Relaxed structures: amorphous Si56Y30Al14 oxynitride with 18% N

A learned potential made each cell by melting and quenching, and DFT then relaxed it at 0 K.

A cell of the glass, with its volume free (Al5N11O51Si21Y12), relaxed in r2SCAN+rVV10:
100
Lattice="10.7513 0 0 0 10.7513 0 0 0 10.7513" pbc="T T T"
Y 7.034 4.823 0.129
O 5.562 10.049 0.45
N 10.466 3.051 0.559
O 10.679 6.804 0.731
O 4.317 7.851 0.664
O 2.324 5.669 0.77
Si 9.082 2.146 0.918
Si 3.432 4.439 0.866
O 7.647 2.905 1.131
Y 7.57 8.555 1.206
Si 2.317 10.149 1.213
N 1.858 0.956 1.257
O 4.9 4.913 1.404
O 1.457 8.783 1.451
O 9.623 9.101 1.574
Si 0.069 8.052 1.765
O 4.891 1.589 1.928
O 7.587 6.095 1.864
Si 4.106 8.201 2.247
O 2.946 3.535 2.291
Al 5.374 10.609 2.32
O 7.22 10.622 2.285
O 9.347 1.669 2.516
N 3.526 9.804 2.486
Y 0.809 2.21 2.655
O 5.689 8.438 2.793
Si 3.873 2.294 2.969
Y 6.944 1.98 3.124
O 3.359 7.071 3.095
Si 7.583 5.581 3.356
N 0.202 7.517 3.372
Y 9.345 10.422 3.499
N 8.231 8.31 3.696
O 0.701 0.088 3.813
O 7.376 4.048 3.803
O 2.821 1.491 3.936
Y 4.4 5.176 3.953
O 5.49 0.446 4.095
O 4.794 3.025 4.107
O 9.034 5.812 4.08
Al 1.857 7.16 4.101
Al 2.396 10.42 4.124
O 6.389 6.435 4.163
Si 9.53 7.383 4.241
Si 6.646 8.081 4.162
O 0.322 3.821 4.321
O 2.085 8.633 5
N 2.311 5.709 5.111
N 8.12 0.67 5.177
Y 9.053 3.867 5.321
O 6.142 8.892 5.42
Si 1.097 4.658 5.46
Al 6.443 10.647 5.462
O 3.369 10.392 5.729
O 9.791 7.605 5.836
O 5.003 5.03 5.955
Y 3.948 1.694 6.177
O 10.229 2.014 6.361
Si 2.916 8.968 6.387
O 1.71 3.566 6.541
O 10.639 5.271 6.475
O 8.184 5.537 6.629
Si 8.637 1.319 6.674
O 3.998 7.793 6.739
O 7.814 2.779 6.751
O 5.738 0.606 6.917
Si 9.501 6.426 6.918
Si 0.82 2.335 7.256
Y 3.438 5.439 7.29
O 2.01 1.302 7.477
Y 6.484 4.41 7.486
O 4.307 3.345 7.701
O 7.172 8.039 7.728
O 2.008 9.129 7.69
Al 5.456 7.718 7.803
N 8.578 0.471 8.095
O 5.224 6.082 8.415
O 9.518 7.118 8.383
O 0.266 2.764 8.728
Y 6.378 0.308 8.974
Si 8.145 7.809 8.984
O 5.087 9.016 8.955
O 4.394 1.281 9.296
Si 4.521 2.899 9.295
Si 1.555 9.139 9.264
Si 9.439 10.617 9.43
O 6.08 3.342 9.477
O 8.777 4.299 9.496
N 0.303 10.217 9.5
O 0.601 5.1 9.586
O 1.621 7.497 9.585
Si 10.293 3.855 9.827
O 8.411 9.263 9.766
Y 1.998 1.445 9.9
N 3.292 3.52 10.232
O 7.466 7.009 10.205
N 2.85 9.821 10.29
Si 4.415 9.169 10.409
Si 1.148 6.266 10.552
O 8.878 0.841 10.677

A cell of the glass, with its volume free (Al6N11O51Si21Y11), relaxed in r2SCAN+rVV10:
100
Lattice="10.9663 0 0 0 10.9663 0 0 0 10.9663" pbc="T T T"
O 1.726 6.452 0.245
O 10.148 8.088 0.215
O 1.984 8.936 0.205
N 4.722 7.338 0.318
Si 3.117 2.46 0.393
Y 10.37 5.916 0.448
O 10.765 10.808 0.351
O 7.738 10.378 0.509
Si 7.445 4.791 0.626
O 1.805 1.553 0.727
N 2.937 4.12 0.692
O 10.1 2.268 0.877
Al 0.281 9.219 0.925
Si 0.306 1.17 1.115
Al 2.95 7.601 1.091
O 4.369 1.948 1.224
O 7.095 1.611 1.61
N 6.075 4.926 1.584
O 8.693 4.532 1.694
Si 5.144 6.356 1.697
Si 7.042 0 1.832
O 5.494 10.523 2.095
Si 2.546 4.785 2.215
N 3.497 6.197 2.303
O 3.517 8.742 2.469
O 0.814 9.323 2.537
Y 5.602 2.943 2.614
N 0.883 4.912 2.567
O 9.815 6.803 2.595
O 0.426 1.113 2.781
Y 10.185 3.185 3.01
O 5.915 7.122 2.954
Si 4.325 9.999 3.038
O 7.891 10.544 3.154
O 3.418 3.76 3.281
Al 1.35 10.692 3.406
Y 7.844 5.893 3.453
Si 10.909 5.996 3.527
O 3.167 0.047 3.624
O 8.705 2.043 3.912
O 9.834 5.014 4.329
Y 3.872 7.263 4.254
Si 8.158 0.616 4.373
O 0.89 6.994 4.383
O 6.619 4.336 4.476
O 4.981 9.477 4.496
Si 3.322 3.843 4.918
N 1.038 10.236 5.167
O 1.987 3.057 5.304
O 6.946 0.86 5.383
O 4.678 3.029 5.415
O 3.265 5.378 5.401
Al 0.902 8.376 5.409
O 9.322 10.953 5.397
O 7.56 8.826 5.686
Si 6.067 3.817 5.908
Si 5.96 8.994 5.853
Si 10.838 0.116 5.981
N 5.274 7.429 6.043
Y 3.331 10.522 5.965
O 0.052 1.722 6.117
O 2.567 8.239 6.054
O 10.451 8.221 6.522
Si 1.453 2.413 6.711
O 7.178 3.175 6.899
Al 8.573 7.942 6.856
O 5.451 4.965 6.954
N 7.793 6.331 7.033
N 5.361 10.042 7.017
Y 8.319 1.351 7.113
Si 6.16 6.468 7.067
N 2.634 1.309 7.221
Y 3.31 6.483 7.369
O 10.655 10.65 7.561
O 0.951 3.538 7.711
Si 10.465 9.073 8.01
N 8.923 8.757 8.481
Si 5.864 10.538 8.53
Y 7.968 4.643 8.562
O 5.462 6.779 8.62
O 0.886 8.617 8.746
O 7.263 0.421 8.761
Si 3.186 1.071 8.795
O 9.358 2.63 8.77
Al 10.758 3.801 8.953
O 2.799 5.371 9.047
O 4.71 0.569 9.057
O 9.851 5.295 9.131
O 3.461 8.324 9.065
O 2.309 10.753 9.338
Si 2.151 9.195 9.578
O 5.949 9.183 9.572
O 3.113 2.377 9.726
Si 4.939 7.876 9.73
O 0.712 4.214 10.391
O 7.383 3.602 10.484
Si 2.135 5.026 10.452
Y 8.147 8.44 10.466
Y 8.335 1.579 10.626
O 7.866 6.184 10.807

A cell of the glass, with its volume free (Al5N12O50Si22Y11), relaxed in r2SCAN+rVV10:
100
Lattice="10.9012 0 0 0 10.9012 0 0 0 10.9012" pbc="T T T"
Si 3.234 9.358 0.035
O 7.716 0.058 0.155
Y 6.537 1.92 0.223
O 4.117 5.635 0.201
O 6.125 7.257 0.179
N 9.554 8.743 0.205
O 0.136 10.724 0.231
O 10.837 2.444 0.526
O 8.769 6.015 0.458
Si 7.655 4.871 0.597
O 3.153 3.114 0.822
O 8.15 3.352 0.832
Al 9.323 10.649 0.814
Y 1.859 1.336 1.003
Si 3.109 4.661 1.09
O 1.632 5.377 1.078
Si 9.199 7.413 1.196
N 4.058 8.922 1.405
O 6.68 5.297 1.887
O 10.526 6.998 2.043
O 7.983 7.979 2.11
O 9.255 0.721 2.261
O 5.858 2.828 2.341
Y 5.009 7.145 2.289
Si 0.865 5.94 2.404
Y 9.867 2.918 2.516
O 3.697 5.031 2.597
N 2.224 10.516 2.674
Si 3.765 9.794 2.901
O 0.92 1.884 3.074
Si 6.582 4.145 3.058
O 0.192 4.7 3.22
O 1.727 6.937 3.316
N 4.99 0.002 3.376
Al 5.069 1.79 3.617
O 8.066 3.945 3.616
Si 1.353 0.488 3.805
Al 7.769 8.433 3.805
Si 9.206 0.359 3.898
O 3.934 8.46 3.905
Si 3.865 4.408 4.149
Y 0.096 8.286 4.053
N 7.942 10.206 4.146
O 10.744 10.584 4.06
O 6.365 7.394 4.224
N 3.677 2.753 4.35
N 5.558 4.817 4.278
O 9.297 1.833 4.578
O 9.067 7.788 4.692
Al 6.337 10.871 4.681
O 6.397 1.754 4.81
O 2.831 5.204 5.078
N 2.21 0.639 5.321
Si 6.128 6.123 5.258
Y 0.641 4.666 5.48
Y 2.763 7.407 5.46
O 1.367 9.092 5.57
O 0.319 6.716 5.696
Si 2.984 2.077 5.751
Y 7.857 3.24 5.781
O 7.456 5.678 6.004
O 4.871 6.441 6.26
O 6.077 10.199 6.297
O 1.874 3.024 6.478
Si 1.594 10.415 6.467
Y 9.052 7.016 6.703
O 9.665 4.383 6.777
O 0.178 0.251 6.877
O 4.072 1.868 7.057
O 8.503 0.078 7.333
O 6.398 3.322 7.327
Si 7.162 10.025 7.458
N 2.549 9.951 7.748
Si 4.164 6.023 7.751
N 2.879 7.093 7.782
O 7.714 8.538 7.852
Si 9.984 0.1 8.025
Si 4.988 3.053 7.974
O 0.943 4.929 7.951
Al 2.126 3.688 8.125
N 3.867 4.35 8.081
Si 10.253 4.909 8.261
Y 4.267 0.168 8.644
O 9.665 6.336 8.622
Si 2.667 8.498 8.643
O 5.379 6.453 8.753
O 10.363 9.609 8.794
O 6.36 10.434 8.837
O 9.968 1.316 9.09
O 1.445 2.548 9.3
O 5.181 2.169 9.372
O 9.924 3.839 9.425
O 4.081 8.868 9.555
Si 10.792 2.534 9.818
Y 7.25 8.888 10.11
N 1.725 8.688 10.183
O 6.539 4.741 10.314
Si 5.482 6.013 10.277
Si 0.127 9.3 10.279
O 3.287 0.101 10.693

A cell of the glass, with its volume free (Al5N11O51Si21Y12), relaxed in r2SCAN+rVV10:
100
Lattice="10.8596 0 0 0 10.8596 0 0 0 10.8596" pbc="T T T"
O 5.751 1.544 0.035
O 4.885 9.414 0.156
O 2.083 9.323 0.292
O 3.055 4.817 0.41
O 5.462 6.243 0.371
O 3.01 1.352 0.668
O 8.06 2.485 0.858
Al 1.594 7.783 1.125
Si 4.093 5.814 1.162
Y 0.88 4.719 1.32
O 3.324 7.282 1.343
O 0.045 9.002 1.674
N 10.093 0.857 1.842
Y 5.621 8.161 1.786
Y 8.701 9.971 1.78
Y 1.406 0.289 1.919
Y 5.051 0.816 1.91
Si 9.187 2.239 2.054
O 7.634 7.279 2.069
O 6.585 10.153 2.178
O 10.118 3.608 2.401
O 4.468 5.337 2.66
O 3.533 10.195 2.729
N 0.865 6.932 2.786
Si 0.01 8.323 3.161
O 8.208 2.084 3.399
O 1.648 4.581 3.412
O 2.173 1.775 3.533
O 5.573 2.466 3.479
Si 8.252 6.907 3.499
O 9.325 8.201 3.687
O 8.965 5.47 3.915
O 4.86 8.256 3.897
Y 3.766 3.728 3.963
Al 10.51 4.275 4.102
O 0.719 9.499 4.054
Si 4.08 9.675 4.146
Si 1.477 6.092 4.168
Si 6.975 2.525 4.32
O 2.754 6.785 4.738
O 7.135 6.901 4.724
O 5.192 10.718 4.712
Al 4.418 6.942 4.981
Si 1.637 1.959 5.084
N 0.131 2.798 5.111
O 7.282 3.869 5.16
N 0.373 5.633 5.311
O 2.993 9.528 5.302
O 4.762 5.257 5.416
Si 1.413 9.801 5.513
O 6.845 1.527 5.648
Al 7.972 5.455 5.63
O 1.262 0.523 5.834
N 2.944 2.711 5.897
Si 5.828 0.346 6.113
O 9.082 6.754 6.395
Si 10.355 2.915 6.635
O 4.746 7.709 6.556
O 0.864 8.949 6.721
O 9.469 4.353 6.752
Si 10.431 5.907 6.759
Y 7.13 7.927 6.85
O 9.227 1.816 7.013
Si 5.264 5.065 6.954
O 6.588 10.087 6.989
O 4.746 0.972 7.156
O 5.15 3.451 7.201
Si 3.832 2.381 7.284
N 6.846 5.53 7.262
Y 7.383 3.163 7.511
O 0.586 2.959 7.862
O 4.197 5.754 8.058
N 0.37 6.029 8.241
Si 4.352 7.471 8.157
Al 8.993 0.948 8.535
O 9.707 10.227 8.472
O 8.284 7.876 8.661
Y 1.234 9.651 8.664
O 5.795 7.886 8.796
N 3.243 2.619 8.855
N 7.32 1.366 8.966
Y 2.338 4.856 9.133
N 3.072 8.021 9.07
Y 5.865 10.557 9.238
N 3.469 10.652 9.262
Si 0.39 2.41 9.408
Si 9.09 9.023 9.395
O 1.236 1.014 9.649
O 9.75 2.026 9.652
O 6.978 3.838 9.703
Si 10.599 6.604 9.695
Y 7.153 6.059 9.764
O 10.529 8.299 9.77
Si 2.94 1.29 9.874
Si 3.465 9.239 10.228
O 9.284 5.948 10.335
Si 7.096 2.342 10.383
O 0.897 3.598 10.353
O 8.168 9.653 10.552
O 0.977 6.492 10.827

A cell of the glass, with its volume free (Al6N11O51Si21Y11), relaxed in r2SCAN+rVV10:
100
Lattice="10.8198 0 0 0 10.8198 0 0 0 10.8198" pbc="T T T"
O 8.245 0.556 0.302
N 7.613 5.494 0.312
Y 8.794 8.066 0.436
Si 4.034 5.807 0.506
O 5.773 9.982 0.537
O 10.092 4.156 0.586
N 10.395 9.703 0.594
N 4.43 7.415 1.138
Si 2.602 1.13 1.318
Y 6.55 3.725 1.34
O 1.308 7.967 1.313
N 4.279 4.518 1.582
O 4.203 1.117 1.665
Si 0.797 9.47 1.745
Si 8.085 0.938 1.922
Si 5.275 10.768 1.882
O 2.145 2.578 2.031
N 1.951 10.624 2.039
O 8.506 2.477 2.067
O 6.491 0.953 2.245
O 1.553 4.96 2.246
O 9.434 6.982 2.162
Y 10.688 3.281 2.39
Si 2.897 4.05 2.461
O 8.687 10.528 2.738
Si 4.376 7.853 2.784
O 4.759 9.538 2.838
O 7.381 5.2 3.085
Y 0.942 6.789 3.182
Si 8.764 6.064 3.312
O 0.286 9.173 3.339
O 2.927 7.827 3.48
O 5.404 6.991 3.625
N 10.034 5.09 3.837
O 10.66 1.214 3.906
Al 9.958 10.416 3.886
O 3.162 4.07 4.04
Al 6.11 5.587 4.259
Y 2.783 9.974 4.293
O 8.275 7.18 4.428
O 5.84 3.862 4.855
O 8.735 2.991 4.988
O 6.806 9.325 4.984
O 2.089 0.912 5.236
O 6.758 1.124 5.242
Si 9.922 4.079 5.198
Si 0.676 1.616 5.292
Si 8.134 8.512 5.329
O 9.393 9.557 5.342
N 0.681 3.34 5.447
Al 2.292 4.426 5.494
O 1.617 6.135 5.544
O 4.52 10.476 5.518
Al 7.144 2.735 5.629
Si 6.103 10.597 5.781
O 5.978 5.91 6.043
O 2.28 8.73 6.183
Si 5.318 4.387 6.411
O 10.595 1.017 6.538
O 3.72 4.415 6.599
O 9.487 4.697 6.605
Si 1.657 7.323 6.698
O 8.029 7.903 6.84
Al 6.375 7.214 7.204
O 0.111 7.771 7.167
N 6.479 3.527 7.279
O 4.968 8.063 7.364
O 6.316 10.436 7.39
Y 10.213 9.932 7.492
Y 3.861 9.777 7.615
Y 9.474 6.3 7.861
Y 10.442 2.826 7.994
O 2.304 6.723 8.085
O 1.936 1.696 8.158
O 8.182 1.854 8.259
O 0.659 4.631 8.522
O 7.142 6.257 8.5
O 4.532 1.203 8.744
Si 7.397 3.223 8.674
O 1.408 9.937 8.718
Al 2.277 5.082 8.953
O 8.744 4.213 9.09
Si 3.262 2.112 9.151
O 3.332 3.694 9.229
Y 6.595 0.54 9.267
Si 1.325 0.65 9.336
O 8.835 9.709 9.307
N 10.526 1.023 9.508
N 3.872 9.014 9.746
Si 6.604 6.247 10.022
O 9.773 6.511 10.038
Y 1.973 8.058 10.025
O 6.627 2.867 10.082
O 5.122 5.651 10.091
O 6.546 7.88 10.393
Si 9.608 10.751 10.369
N 2.441 1.264 10.466
Si 9.137 5.043 10.532
O 2.612 5.924 10.519
Si 5.027 8.562 10.783

A cell of the glass, with its volume free (Al5N11O51Si21Y12), relaxed in r2SCAN+rVV10:
100
Lattice="10.9213 0 0 0 10.9213 0 0 0 10.9213" pbc="T T T"
N 4.122 2.008 0.144
Y 0.124 2.502 0.178
N 1.401 0.379 0.325
N 5.744 10.468 0.332
Si 7.454 9.939 0.428
O 2.598 8.902 0.816
O 6.654 2.032 0.909
Si 5.248 1.116 1.036
O 0.185 4.36 1.106
O 5.312 4.876 1.064
O 2.899 5.269 1.157
Al 1.225 5.742 1.297
O 9.333 6.758 1.485
O 4.577 7.314 1.589
O 10.621 9.77 1.606
Al 6.417 3.614 1.728
Si 0.674 0.071 1.848
O 7.903 4.511 1.919
Si 4.234 5.782 1.976
O 7.682 9.456 1.95
O 0.119 1.62 2.308
O 4.467 0.725 2.414
Si 8.308 5.967 2.477
O 6.995 6.968 2.59
Y 3.773 9.289 2.597
O 1.093 6.665 2.797
O 5.604 2.937 3.107
Y 10.298 8.216 3.072
O 1.687 10.63 3.118
O 2.386 2.655 3.167
Si 7.09 8.538 3.189
O 4.229 5.422 3.517
Si 0.843 2.552 3.599
Al 4.035 2.141 3.67
O 9.191 5.869 3.837
N 5.731 9.252 3.826
O 0.023 3.876 4.039
O 3.018 7.978 4.032
O 8.369 8.43 4.167
Si 1.848 6.928 4.285
O 10.362 10.151 4.369
Si 0.865 10.846 4.582
O 0.69 1.505 4.83
Si 9.671 4.621 4.822
Si 5.801 10.58 4.819
O 7.226 0.456 4.888
O 4.508 0.718 4.902
O 8.467 3.586 4.878
Y 6.63 2.729 5.061
O 4.142 3.352 5.115
Si 3.826 4.966 5.076
O 0.64 7.733 5.094
N 2.211 5.59 5.268
O 1.747 10.132 5.674
Y 8.832 9.688 5.857
O 4.784 5.708 6.142
N 10.06 5.375 6.313
O 5.728 10.104 6.475
Al 1.133 8.631 6.627
Al 0.968 5.47 6.663
O 8.393 7.737 7.016
Y 3.361 10.811 6.96
N 6.59 1.981 7.135
O 10.562 9.4 7.224
O 1.962 1.422 7.298
Si 8.944 6.213 7.342
O 2.819 8.737 7.292
Si 6.562 0.295 7.419
O 1.574 4.166 7.628
Y 4.287 7.208 7.602
O 7.652 5.198 7.678
O 1.04 6.954 7.747
O 8.003 10.602 7.845
Si 2.199 2.777 8.069
O 3.911 2.984 8.076
Si 5.404 2.351 8.297
N 5.456 0.592 8.726
O 9.608 6.579 8.821
Y 9.33 8.819 8.902
Si 6.717 4.969 8.997
O 5.351 5.882 9.055
O 5.115 8.743 9.221
Si 1.494 7.133 9.343
N 6.125 3.432 9.38
O 3.001 6.57 9.376
O 1.058 8.763 9.619
N 3.183 10.662 9.659
Y 7.801 1.833 9.752
N 1.941 2.632 9.756
Si 4.872 10.255 9.753
O 9.35 3.195 10.052
Y 3.881 4.232 10.205
O 7.442 5.641 10.292
O 7.627 8.604 10.419
Si 2.751 1.287 10.453
O 0.732 6.425 10.611
Si 1.993 9.758 10.563
O 8.531 0.064 10.745
Y 9.562 5.379 10.66
Y 5.949 7.234 10.783
